Relaxed structures from a DFT study of amorphous ScSi; melt-quenched

They can include metastable forms, forms that only their symmetry keeps from distorting, and reference structures, such as a clean host or a free molecule. Many lattices were held, and may come from another functional. Learned potentials proposed many of the starting structures, and made any amorphous part.

A cell of the glass (70 Sc and 70 Si atoms), relaxed in PBEsol with its volume free:
140
Lattice="13.6767 0 0 0 13.6767 0 0 0 13.6767" pbc="T T T"
Sc 5.764 10.688 0.049
Si 12.027 0.782 0.215
Si 12.089 11.932 0.273
Sc 4.439 4.467 0.431
Si 12.269 5.435 0.511
Si 9.963 1.983 0.704
Si 5.815 2.07 0.669
Si 2.364 6.331 0.687
Sc 10.568 7.762 0.768
Sc 7.59 0.088 0.87
Si 4.796 13.341 0.902
Sc 2.775 8.85 0.996
Si 1.199 11.337 1.119
Si 5.767 8.188 1.246
Si 13.464 9.315 1.33
Sc 7.824 6.095 1.388
Si 3.64 11.186 1.811
Si 1.857 2.429 1.904
Sc 12.708 2.974 1.886
Si 10.667 10.36 1.873
Sc 13.526 13.512 2.148
Sc 8.066 9.692 2.199
Sc 10.516 13.24 2.185
Sc 2.457 13.492 2.29
Sc 0.217 6.867 2.359
Sc 7.662 2.848 2.768
Sc 2.686 4.948 2.916
Sc 4.386 1.978 3.011
Si 5.563 4.791 2.966
Sc 10.776 5.316 2.998
Si 10.398 2.591 3.08
Si 12.476 11.206 3.185
Si 9.132 7.411 3.439
Si 6.674 7.567 3.366
Sc 4.771 9.434 3.522
Si 7.978 12.857 3.475
Sc 1.414 10.431 3.599
Si 0.145 4.58 3.71
Sc 11.728 8.656 3.738
Sc 5.129 12.561 3.693
Si 2.577 7.715 3.769
Si 12.311 1.455 4.074
Si 7.021 10.847 4.324
Sc 9.844 11.088 4.513
Si 6.663 0.984 4.558
Si 11.775 12.951 4.595
Sc 7.55 5.442 4.66
Si 3.059 0.199 4.777
Sc 1.27 2.221 4.771
Si 0.754 13.041 4.764
Si 12.617 6.336 4.867
Sc 9.596 0.886 4.982
Si 5.863 3.427 5.01
Si 0.492 8.216 4.967
Si 9.449 3.696 5.059
Sc 4.771 6.565 5.122
Si 3.568 3.781 5.157
Sc 12.152 3.759 5.575
Sc 7.996 8.828 5.656
Sc 1.61 5.599 5.773
Sc 10.101 6.274 6.001
Si 5.168 10.652 5.977
Sc 12.898 10.854 6.049
Sc 2.762 9.036 6.214
Si 10.895 8.859 6.343
Sc 7.492 12.593 6.387
Sc 4.6 1.322 6.501
Si 10.602 12.589 6.586
Sc 7.626 2.358 6.715
Sc 2.513 12.074 6.679
Sc 12.397 0.921 6.898
Si 7.252 6.631 7.031
Si 10.256 2.849 7.288
Si 2.778 3.15 7.349
Si 9.653 10.596 7.273
Si 0.441 3.334 7.354
Sc 13.155 7.463 7.422
Sc 5.188 4.709 7.538
Si 3.381 6.821 7.458
Si 9.422 0.553 7.695
Sc 5.487 8.536 7.926
Si 0.91 9.977 7.95
Si 7.538 10.335 8.227
Sc 1.254 0.941 8.533
Si 10.989 6.251 8.496
Sc 5.29 11.525 8.545
Si 0.099 12.147 8.454
Sc 9.131 8.105 8.564
Si 6.047 0.521 8.703
Sc 8.612 4.803 8.683
Si 3.668 13.523 8.757
Si 6.59 2.872 9.076
Sc 12.165 3.954 9.176
Sc 2.002 5.003 9.161
Sc 11.297 12.718 9.23
Si 6.792 6.751 9.485
Sc 2.474 8.474 9.469
Si 4.336 6.588 9.611
Sc 12.36 9.578 9.593
Sc 8.117 12.763 9.622
Sc 3.988 2.332 9.706
Si 9.717 10.654 9.778
Sc 9.47 2.052 9.881
Sc 2.316 11.451 9.953
Si 0.27 7.099 10.113
Si 12.226 1.404 10.177
Sc 5.642 4.656 10.802
Si 2.53 0.292 10.889
Sc 7.33 9.832 10.876
Sc 0.958 2.578 10.971
Si 4.707 10.475 11.033
Si 9.915 4.377 11.057
Si 9.808 8.753 11.142
Sc 11.396 6.583 11.15
Si 0.038 5.057 11.286
Sc 5.217 13.191 11.351
Sc 8.353 6.579 11.617
Si 11.666 11.452 11.602
Si 7.655 0.862 11.665
Sc 13.671 13.331 11.737
Si 3.186 3.807 11.775
Sc 2.659 6.428 11.756
Si 5.672 2.228 11.936
Sc 5.302 7.815 12.04
Si 2.854 9.261 12.033
Sc 10.161 0.039 12.212
Si 7.634 12.261 12.314
Sc 11.852 3.153 12.427
Si 11.732 9.099 12.418
Sc 0.408 10.365 12.446
Sc 8.061 3.268 12.913
Sc 2.944 11.935 12.918
Si 6.472 5.534 13.005
Sc 0.129 7.414 12.956
Sc 3.27 1.528 13.221
Sc 9.549 10.694 13.176
Si 7.681 8.586 13.42
Si 10.002 5.238 13.461
Si 0.541 1.652 13.617
Sc 1.112 4.274 13.643

A cell of the glass (70 Sc and 70 Si atoms), relaxed in PBEsol with its volume free:
140
Lattice="13.6933 0 0 0 13.6933 0 0 0 13.6933" pbc="T T T"
Sc 1.546 4.415 -0.001
Sc 8.888 3.078 0.203
Si 3.299 10.162 0.163
Sc 3.535 12.771 0.176
Si 1.669 1.692 0.343
Sc 11.804 5.467 0.258
Sc 11.192 1.218 0.504
Sc 6.497 13.647 0.643
Si 12.98 3.068 0.664
Si 6.126 7.743 0.775
Sc 0.655 9.573 0.872
Sc 13.644 12.767 0.864
Sc 10.803 10.44 1.006
Si 10.294 7.62 1.247
Si 3.662 5.176 1.589
Si 12.608 7.796 1.583
Sc 3.944 2.366 1.719
Sc 6.486 5.055 1.661
Si 9.375 5.451 1.776
Si 8.096 10.853 1.987
Si 7.036 2.396 2.063
Si 2.008 0.272 2.181
Sc 1.402 6.6 2.171
Sc 9.043 0.425 2.337
Si 13.335 4.667 2.384
Si 2.735 8.983 2.381
Sc 5.221 10.618 2.411
Sc 11.059 3.331 2.528
Si 4.36 13.451 2.534
Sc 8.093 8.063 2.749
Si 1.919 3.881 2.816
Si 11.7 13.5 2.845
Sc 0.035 1.843 2.953
Sc 4.728 7.336 2.973
Si 12.969 11.078 2.984
Sc 2.116 11.546 3.108
Si 11.357 9.224 3.318
Si 7.108 12.521 3.307
Sc 11.392 6.436 3.706
Sc 0.323 8.57 3.972
Sc 6.003 1.189 4.113
Sc 8.55 3.841 4.065
Sc 10.074 11.554 4.258
Sc 3.901 4.627 4.382
Si 6.568 5.977 4.412
Si 6.132 9.057 4.517
Sc 2.796 1.05 4.591
Si 2.544 7.094 4.604
Si 4.319 12.303 4.614
Si 8.846 6.448 4.948
Sc 3.605 9.704 4.91
Sc 0.484 4.995 4.977
Si 9.731 8.64 4.97
Sc 13.467 12.99 4.982
Si 8.396 13.637 5.01
Si 11.338 3.94 5.057
Sc 10.823 1.166 5.22
Si 6.228 3.754 5.428
Si 1.053 10.638 5.539
Si 13.339 2.206 5.723
Sc 6.679 11.464 5.812
Si 4.416 2.429 6.086
Sc 4.797 7.181 6.09
Sc 12.032 9.625 6.076
Si 12.954 7.091 6.248
Si 5.048 0.082 6.449
Si 9.344 10.365 6.65
Si 1.423 0.586 6.744
Sc 7.399 1.792 6.741
Si 2.743 5.706 6.695
Sc 7.632 8.311 6.727
Si 11.577 12.405 6.731
Si 9.77 3.41 6.798
Sc 1.679 8.355 6.85
Sc 2.994 11.965 6.945
Sc 10.394 6.649 7.016
Sc 1.8 3.265 7.092
Sc 7.649 5.191 7.12
Sc 12.303 4.239 7.562
Sc 9.108 12.857 7.637
Sc 4.834 4.396 7.857
Si 0.741 5.84 7.898
Sc 0.069 11.185 8.041
Sc 4.912 9.663 8.089
Sc 12.761 0.852 8.178
Si 5.92 7.002 8.405
Si 7.507 10.707 8.402
Sc 3.719 1.336 8.504
Si 1.589 13.239 8.781
Sc 13.16 8.001 8.877
Sc 6.024 13.125 8.893
Si 7.009 3.157 9.019
Si 2.351 9.756 9.014
Si 8.613 6.909 9.081
Si 8.318 1.117 9.202
Si 11.295 12.335 9.229
Si 0.358 3.088 9.343
Sc 3.256 7.029 9.275
Sc 9.96 9.472 9.297
Sc 9.542 4.122 9.53
Si 11.049 6.641 9.623
Si 11.838 2.906 9.873
Sc 2.572 3.954 10.213
Si 1.704 1.279 10.3
Si 5.021 3.151 10.33
Sc 6.995 8.727 10.296
Si 12.42 10.128 10.296
Sc 6.682 5.439 10.365
Si 5.606 10.976 10.434
Sc 3.13 11.96 10.574
Sc 13.615 12.534 10.639
Sc 10.473 0.886 10.837
Sc 13.163 5.351 10.862
Sc 8.006 12.175 10.883
Si 4.129 9.156 10.998
Sc 7.098 1.783 11.445
Sc 1.229 9.031 11.394
Si 2.081 6.167 11.585
Si 10.352 5.675 11.681
Si 5.481 13.018 11.78
Sc 13.564 2.203 11.942
Sc 10.696 11.703 11.909
Si 8.977 9.651 12.041
Sc 3.839 1.59 12.141
Si 11.053 3.396 12.083
Si 5.644 7.336 12.127
Sc 11.651 8.202 12.22
Si 1.564 0.019 12.342
Si 12.341 13.641 12.447
Sc 4.466 4.791 12.571
Si 7.13 4.525 12.712
Si 12.901 10.646 12.698
Si 1.54 11.364 12.703
Si 8.934 0.248 13.003
Sc 8.414 7.027 13.05
Sc 6.128 10.172 13.052
Si 0.416 6.995 13.185
Si 8.546 11.635 13.513
Sc 3.344 7.532 13.628
Si 5.966 2.703 13.675

A cell of the glass (70 Sc and 70 Si atoms), relaxed in PBEsol with its volume free:
140
Lattice="13.6937 0 0 0 13.6937 0 0 0 13.6937" pbc="T T T"
Sc 1.466 7.011 0.019
Si 12.92 5.286 0.206
Sc 8.877 7.425 0.242
Sc 12.132 11.494 0.409
Sc 8.784 12.463 0.388
Si 7.617 9.86 0.46
Sc 5.306 11.637 0.528
Sc 3.13 0.282 0.675
Si 9.183 4.734 0.747
Sc 6.608 5.331 0.717
Si 10.027 9.874 0.811
Si 5.677 0.913 0.974
Si 13.428 9.125 0.975
Sc 13.661 0.683 1.066
Si 2.269 4.664 1.364
Si 6.4 7.915 1.37
Si 4.15 6.235 1.508
Sc 7.754 2.472 1.67
Sc 1.375 11.168 1.736
Si 1.882 2.332 2.117
Sc 4.497 3.205 2.172
Sc 4.074 9.029 2.237
Sc 12.533 6.844 2.279
Si 10.368 3.449 2.395
Sc 10.855 0.792 2.487
Sc 13.207 3.586 2.455
Si 1.362 8.416 2.546
Si 7.263 11.609 2.522
Si 10.306 8.385 2.612
Si 3.698 11.939 2.642
Si 8.265 0.051 2.866
Si 12.56 12.4 2.956
Sc 8.91 5.917 3.199
Si 6.737 4.45 3.255
Sc 7.735 9.076 3.305
Sc 10.019 11.181 3.515
Sc 5.604 13.69 3.482
Sc 2.418 6.024 3.662
Sc 12.835 9.866 3.745
Si 13.394 0.962 3.881
Si 11.343 4.949 3.922
Sc 5.674 6.849 3.886
Sc 2.453 0.314 4.087
Si 6.246 2.423 4.345
Si 0.752 11.951 4.406
Sc 8.936 2.487 4.527
Si 1.346 2.984 4.478
Si 0.2 7.594 4.496
Si 4.618 4.505 4.798
Sc 2.308 9.408 4.929
Si 4.131 11.509 4.935
Si 9.286 13.366 4.941
Sc 10.89 7.493 5.118
Si 5.185 9.292 5.114
Sc 6.998 11.484 5.207
Sc 13.551 5.159 5.366
Si 8.078 7.295 5.392
Sc 12.045 2.674 5.523
Si 9.019 9.577 5.618
Sc 12.082 12.889 5.78
Si 10.065 4.552 5.865
Sc 7.284 4.664 5.925
Si 1.776 6.876 6.164
Si 11.316 10.195 6.174
Sc 4.491 2.11 6.316
Si 5.242 13.193 6.332
Si 10.193 1.128 6.545
Sc 0.897 1.14 6.734
Sc 2.429 4.232 6.685
Sc 7.443 0.815 6.863
Sc 13.175 8.374 6.923
Sc 1.265 11.446 6.998
Sc 9.259 11.835 7.042
Si 5.012 4.748 7.132
Sc 4.242 7.302 7.1
Sc 6.988 9.041 7.23
Si 3.107 13.444 7.265
Si 9.174 6.146 7.417
Si 13.652 3.628 7.607
Sc 4.228 10.634 7.567
Si 2.028 8.838 7.843
Si 6.649 11.814 8.008
Sc 9.211 3.225 8.126
Sc 11.629 5.261 8.084
Si 6.409 3.041 8.172
Sc 10.226 8.551 8.169
Si 13.367 12.955 8.454
Si 9.622 0.33 8.635
Si 3.005 1.805 8.581
Sc 12.061 1.66 8.655
Sc 1.02 6.22 8.676
Sc 6.976 5.685 8.975
Si 8.606 10.351 9.147
Sc 5.277 0.429 9.171
Sc 11.064 11.676 9.211
Sc 3.935 4.267 9.442
Si 5.523 8.432 9.405
Sc 13.611 9.847 9.439
Si 12.289 7.362 9.581
Si 2.429 10.519 9.66
Si 7.748 1.543 9.823
Sc 1.104 2.982 9.925
Sc 2.116 13.129 9.917
Si 7.902 8.255 9.967
Sc 8.07 12.588 10.242
Si 10.733 3.699 10.294
Sc 9.788 6.321 10.479
Si 5.121 6.397 10.648
Sc 3.038 8.031 10.578
Sc 4.927 10.922 10.681
Si 5.999 3.165 10.77
Sc 10.141 1.184 11.049
Si 0.452 7.562 11.117
Sc 12.803 5.149 11.199
Si 1.853 5.386 11.172
Sc 12.871 13.297 11.203
Si 12.669 2.349 11.34
Si 12.047 10.589 11.494
Sc 3.678 2.132 11.614
Si 4.314 13.313 11.666
Si 7.244 6.013 11.779
Sc 9.294 9.83 11.793
Si 10.438 12.291 11.871
Sc 8.402 3.647 12.007
Si 1.294 1.001 12.116
Sc 6.749 0.691 12.228
Sc 0.971 10.015 12.216
Sc 6.064 8.435 12.332
Si 7.028 11.278 12.322
Sc 4.045 5.092 12.726
Sc 11.95 8.094 12.687
Si 3.039 11.665 12.805
Si 10.746 5.706 12.949
Sc 1.006 3.408 13.134
Si 3.557 9.367 13.069
Si 0.87 12.527 13.127
Si 5.814 2.964 13.349
Si 11.248 0.259 13.49
Si 9.146 1.374 13.462
Sc 11.284 3.051 13.551
